Relaxed point defects in ZrTa3N6 (P21/m)

Each is one defect in a periodic cell, named by the atoms that it adds and removes. Nearby atoms may have rearranged, and its site needn't be the most stable one. Unless it was free, the lattice is the bulk crystal's, which may come from another functional.

One N vacancy (N47Ta24Zr8), relaxed in r2SCAN:
79
Lattice="-5.8719 0 -8.309 8.5518 -6.169 0.0016 -17.1035 0 -0.0032" pbc="T T T"
Ta -8.609 -5.398 -8.196
Ta -0.058 -5.398 -8.193
Ta -17.138 -2.301 -8.195
Ta -8.586 -2.326 -8.193
N -15.606 -3.862 -8.014
N -7.021 -3.871 -8.023
N -15.572 -0.755 -8.025
N -7.054 -0.765 -8.012
N -2.147 -5.398 -7.462
N -10.649 -5.398 -7.384
N -10.642 -2.338 -7.388
N -2.091 -2.289 -7.387
Zr -5.988 -5.398 -6.684
Zr 2.592 -5.398 -6.697
Zr -14.497 -2.317 -6.714
Zr -5.945 -2.31 -6.712
N -12.756 -3.861 -6.368
N -4.196 -3.88 -6.438
N -4.205 -0.766 -6.366
N -12.748 -0.746 -6.44
N -8.251 -5.398 -6.193
N 0.251 -5.398 -6.195
N -16.814 -2.313 -6.197
N -8.262 -2.313 -6.195
Ta -11.59 -5.398 -5.602
Ta -3.067 -5.398 -5.581
Ta -11.616 -2.321 -5.578
Ta -3.064 -2.306 -5.577
N -14.851 -3.863 -4.887
Ta -8.42 -3.846 -4.85
N -6.283 -3.837 -4.904
Ta -16.972 -0.781 -4.852
N -14.835 -0.79 -4.906
N -6.3 -0.764 -4.885
Ta 0.121 -3.863 -4.834
Ta -8.431 -0.764 -4.835
N -10.448 -3.852 -4.686
N -1.911 -3.853 -4.708
N -19 -0.775 -4.687
N -10.463 -0.773 -4.71
N -3.977 -5.398 -3.668
N 4.565 -5.398 -3.617
N -12.535 -2.321 -3.634
N -3.983 -2.306 -3.633
Ta -6.008 -5.398 -3.457
Ta -14.561 -2.314 -3.471
Ta -6.009 -2.312 -3.469
N -8.126 -5.398 -3.415
N 0.403 -5.398 -3.404
Ta 2.521 -5.398 -3.424
N -8.137 -2.326 -3.41
N 0.415 -2.301 -3.408
Ta -11.39 -3.856 -2.721
Ta -2.819 -3.863 -2.714
Ta -11.371 -0.764 -2.716
Ta -2.838 -0.771 -2.72
N -6.152 -3.859 -2.122
N 2.359 -3.885 -2.056
N -14.703 -0.768 -2.123
N -6.192 -0.742 -2.058
N -10.232 -5.398 -1.948
N -1.676 -5.398 -1.934
N -10.226 -2.314 -1.94
N -1.675 -2.312 -1.938
Zr -8.464 -3.863 -1.59
Zr 0.048 -3.804 -1.629
Zr -17.016 -0.764 -1.592
Zr -8.504 -0.823 -1.631
N -3.763 -3.859 -0.925
N -12.296 -3.835 -0.915
N -12.315 -0.768 -0.927
N -3.744 -0.792 -0.914
N -7.366 -5.398 -0.297
N -7.369 -2.33 -0.295
N 1.183 -2.297 -0.294
Ta -5.817 -3.875 -0.127
Ta 2.814 -3.775 -0.077
Ta -5.738 -0.852 -0.079
Ta -14.368 -0.752 -0.129
